Relaxed structures: P42/mnm SnO2(101) on Pnnm RuSb2(010)

2 cells of SnO2(101) on 3 of RuSb2(010), with [10-1] along [100]; the film is strained by +4.0% and +1.1% in the plane and −1.9% along its normal. The learned potential PET-MAD placed the film on the substrate, for up to three pairs of terminations. DFT then relaxed up to 6 Å on each side of the interface, with the rest of the substrate held and the rest of the film rigid, and the same atoms of each slab alone.

The interface (56 O, 21 Ru, 42 Sb and 28 Sn atoms), relaxed in r2SCAN+rVV10:
147
Lattice="0 5.9599 0 -9.6037 0 0 0 0 56" pbc="T T F"
Sb -8.004 4.1 7.618
Sb -4.803 4.1 7.618
Sb -1.602 4.1 7.618
Ru -9.602 5.875 8.757
Ru -6.401 5.875 8.757
Ru -3.2 5.875 8.757
Sb -8 1.877 9.533
Sb -4.799 1.877 9.533
Sb -1.598 1.877 9.533
Sb -6.404 4.862 11.061
Sb -3.203 4.862 11.061
Sb -0.002 4.862 11.061
Ru -8.006 2.97 11.975
Ru -4.805 2.97 11.975
Ru -1.604 2.97 11.975
Sb -6.403 1.085 12.927
Sb -3.201 1.085 12.927
Sb 0 1.085 12.927
Sb -8.003 4.065 14.379
Sb -4.802 4.065 14.379
Sb -1.601 4.065 14.379
Ru -6.403 0 15.327
Ru -3.201 0 15.327
Ru 0 0 15.327
Sb -8.003 1.895 16.275
Sb -4.802 1.895 16.275
Sb -1.601 1.895 16.275
Sb -6.403 4.875 17.728
Sb -3.201 4.875 17.728
Sb 0 4.875 17.728
Ru -8.003 2.98 18.676
Ru -4.802 2.98 18.676
Ru -1.601 2.98 18.676
Sb -6.403 1.085 19.624
Sb -3.201 1.085 19.624
Sb 0 1.085 19.624
Sb -8.003 4.065 21.076
Sb -4.802 4.065 21.076
Sb -1.601 4.065 21.076
Ru -6.403 0 22.024
Ru -3.201 0 22.024
Ru 0 0 22.024
Sb -8.003 1.895 22.972
Sb -4.802 1.895 22.972
Sb -1.601 1.895 22.972
Sb -6.403 4.875 24.424
Sb -3.201 4.875 24.424
Sb 0 4.875 24.424
Ru -8.011 3.001 25.391
Ru -4.793 2.987 25.401
Ru -1.596 2.999 25.371
Sb -6.4 1.094 26.311
Sb -3.179 1.09 26.295
Sb -0.024 1.098 26.304
Sb -4.787 4.249 27.673
Sb -1.582 4.166 27.705
Sb -8.037 4.26 27.713
Ru -3.15 0.053 28.685
Ru -6.353 0.03 28.776
Ru -0.123 0.14 28.781
Sb -8.016 1.942 29.233
Sb -4.748 1.963 29.32
Sb -1.667 2.059 29.501
O -6.352 5.023 30.767
O -8.433 2.646 31.03
O -3.347 5.002 31.036
O -4.308 2.027 31.288
Sn -0.137 0.156 31.843
Sn -4.874 0.082 31.947
Sn -2.487 3.313 31.948
Sn -6.93 3.359 32.065
O -6.341 1.415 32.691
O -1.501 1.457 32.695
O -0.909 4.396 32.728
O -5.521 4.354 32.945
O -8.631 0.044 33.666
O -3.841 0.11 33.784
O -8.022 3.117 33.794
O -3.241 3.093 33.821
Sn -7.164 1.352 34.569
Sn -2.338 1.351 34.559
Sn -9.534 4.33 34.574
Sn -4.675 4.371 34.693
O -0.809 2.587 35.335
O -1.426 5.575 35.339
O -5.628 2.596 35.361
O -6.232 5.599 35.353
O -8.002 1.243 36.435
O -3.201 1.243 36.435
O -8.621 4.222 36.436
O -3.82 4.222 36.436
Sn -9.512 2.479 37.197
Sn -4.71 2.479 37.197
Sn -7.111 5.459 37.197
Sn -2.309 5.459 37.197
O -5.601 0.736 37.959
O -0.799 0.736 37.959
O -6.221 3.715 37.958
O -1.419 3.715 37.958
O -8.621 2.359 39.042
O -3.82 2.359 39.042
O -8.002 5.34 39.041
O -3.201 5.34 39.041
Sn -9.512 0.615 39.803
Sn -4.71 0.615 39.803
Sn -7.111 3.596 39.802
Sn -2.309 3.596 39.802
O -6.221 1.852 40.564
O -1.419 1.852 40.564
O -5.601 4.833 40.564
O -0.799 4.833 40.564
O -8.621 0.496 41.648
O -3.82 0.496 41.648
O -8.002 3.476 41.647
O -3.201 3.476 41.647
Sn -7.111 1.733 42.408
Sn -2.309 1.733 42.408
Sn -9.512 4.712 42.409
Sn -4.71 4.712 42.409
O -5.601 2.969 43.17
O -0.799 2.969 43.17
O -6.221 5.948 43.17
O -1.419 5.948 43.17
O -8.034 1.601 44.234
O -3.232 1.601 44.234
O -8.588 4.581 44.234
O -3.786 4.581 44.234
Sn -9.471 2.869 45.016
Sn -4.669 2.869 45.016
Sn -7.151 5.849 45.016
Sn -2.349 5.849 45.016
O -5.647 1.158 45.701
O -0.845 1.158 45.701
O -6.174 4.136 45.7
O -1.372 4.136 45.7
O -8.575 2.707 46.901
O -3.773 2.707 46.901
O -8.049 5.684 46.898
O -3.248 5.684 46.898
Sn -4.912 0.929 47.569
Sn -0.11 0.929 47.569
Sn -6.906 3.909 47.57
Sn -2.104 3.909 47.57
O -6.169 2.269 48.416
O -1.367 2.269 48.416
O -5.657 5.254 48.42
O -0.855 5.254 48.42

The strained slab of P42/mnm SnO2(101) alone (56 O and 28 Sn atoms), relaxed in r2SCAN+rVV10:
84
Lattice="0 5.9599 0 -9.6037 0 0 0 0 30.24" pbc="T T F"
O -8.544 1.964 6.514
O -3.742 1.964 6.515
O -8.03 4.944 6.515
O -3.228 4.944 6.515
Sn -9.283 0.325 7.358
Sn -4.481 0.325 7.358
Sn -7.29 3.305 7.358
Sn -2.488 3.305 7.358
O -6.151 1.531 8.023
O -1.35 1.532 8.023
O -5.62 4.512 8.024
O -0.818 4.512 8.023
O -8.549 0.107 9.22
O -3.747 0.107 9.22
O -8.024 3.087 9.22
O -3.222 3.087 9.22
Sn -7.046 1.372 9.91
Sn -2.244 1.372 9.91
Sn -9.527 4.352 9.91
Sn -4.725 4.352 9.91
O -5.606 2.635 10.684
O -0.804 2.635 10.684
O -6.164 5.615 10.684
O -1.363 5.615 10.684
O -7.977 1.272 11.752
O -3.175 1.272 11.752
O -8.596 4.251 11.753
O -3.794 4.251 11.753
Sn -9.487 2.507 12.514
Sn -4.685 2.507 12.514
Sn -7.085 5.488 12.513
Sn -2.284 5.488 12.513
O -5.575 0.765 13.275
O -0.774 0.765 13.275
O -6.195 3.744 13.275
O -1.393 3.744 13.275
O -8.596 2.388 14.358
O -3.794 2.388 14.358
O -7.977 5.368 14.357
O -3.175 5.368 14.357
Sn -9.487 0.644 15.12
Sn -4.685 0.644 15.12
Sn -7.085 3.624 15.119
Sn -2.284 3.624 15.119
O -6.195 1.88 15.881
O -1.393 1.88 15.881
O -5.575 4.861 15.881
O -0.774 4.861 15.881
O -8.596 0.524 16.964
O -3.794 0.524 16.964
O -7.977 3.505 16.963
O -3.175 3.505 16.963
Sn -7.085 1.761 17.725
Sn -2.284 1.761 17.725
Sn -9.487 4.741 17.725
Sn -4.685 4.741 17.725
O -6.195 0.017 18.486
O -1.393 0.017 18.486
O -5.575 2.998 18.487
O -0.774 2.998 18.487
O -8.009 1.63 19.55
O -3.207 1.63 19.55
O -8.563 4.61 19.551
O -3.761 4.61 19.551
Sn -9.446 2.898 20.333
Sn -4.644 2.898 20.333
Sn -7.125 5.878 20.333
Sn -2.323 5.878 20.333
O -5.621 1.186 21.018
O -0.82 1.186 21.018
O -6.149 4.165 21.017
O -1.347 4.165 21.017
O -8.55 2.735 22.217
O -3.748 2.735 22.217
O -8.024 5.712 22.214
O -3.222 5.712 22.214
Sn -4.886 0.957 22.886
Sn -0.085 0.957 22.886
Sn -6.88 3.938 22.887
Sn -2.078 3.938 22.887
O -6.144 2.298 23.733
O -1.342 2.298 23.733
O -5.631 5.282 23.737
O -0.83 5.282 23.737
